Relaxed point defects in SrAu2BiSb (P21/m)

Each is one defect in a periodic cell, named by the atoms that it adds and removes. Nearby atoms may have rearranged, and its site needn't be the most stable one. Unless it was free, the lattice is the bulk crystal's, which may come from another functional.

One Bi vacancy (Au24Bi11Sb12Sr12), relaxed in r2SCAN+rVV10:
59
Lattice="-9.6965 0 -0.0031 0.0956 0 -11.6718 0.1912 -13.9618 -23.3436" pbc="T T T"
Sr -8.39 -12.799 -32.404
Sr -3.476 -12.799 -32.298
Bi -1.05 -12.799 -29.168
Bi -7.959 -10.682 -29.212
Bi -3.69 -10.928 -28.885
Au -5.882 -12.799 -28.7
Au -8.462 -12.799 -27.282
Sr -5.818 -10.512 -26.032
Sr -0.84 -10.466 -26.016
Sb -3.153 -12.799 -25.041
Sb -7.932 -8.156 -24.808
Sb -3.065 -8.133 -24.787
Sb -7.987 -12.799 -24.68
Au -3.761 -10.504 -23.571
Au -0.863 -12.799 -23.396
Au -5.448 -12.799 -23.299
Au -8.655 -10.465 -23.34
Au -5.49 -8.167 -23.224
Au -0.657 -8.137 -23.249
Sb -6.195 -10.495 -21.925
Sb -1.382 -10.475 -21.882
Sr -8.434 -8.149 -20.618
Sr -3.561 -8.148 -20.615
Au -5.576 -10.43 -19.355
Au -0.746 -10.52 -19.303
Au -5.721 -5.818 -19.319
Au -0.971 -5.818 -19.245
Bi -1.156 -8.282 -17.523
Bi -5.934 -8.143 -17.518
Bi -8.34 -5.818 -17.497
Bi -3.412 -5.818 -17.447
Au -8.52 -8.262 -15.769
Au -8.52 -3.373 -15.769
Au -3.635 -8.299 -15.734
Au -3.635 -3.336 -15.734
Sr -5.779 -5.818 -14.371
Sr -0.911 -5.818 -14.428
Sb -8.028 -3.479 -13.136
Sb -3.16 -3.503 -13.115
Au -3.857 -1.132 -11.9
Au -8.72 -5.818 -11.796
Au -3.878 -5.818 -11.744
Au -8.75 -1.171 -11.668
Au -5.585 -3.469 -11.553
Au -0.753 -3.498 -11.577
Sb -6.316 -5.818 -10.251
Sb -6.291 -1.141 -10.253
Sb -1.455 -5.818 -10.212
Sb -1.477 -1.161 -10.21
Sr -8.529 -3.487 -8.946
Sr -3.657 -3.487 -8.944
Au -5.671 -1.205 -7.683
Au -0.841 -1.116 -7.631
Bi -1.251 -3.354 -5.851
Bi -8.15 -0.954 -5.869
Bi -6.03 -3.493 -5.846
Bi -3.881 -0.707 -5.541
Sr -1.031 -1.169 -2.673
Sr -6.009 -1.124 -2.688
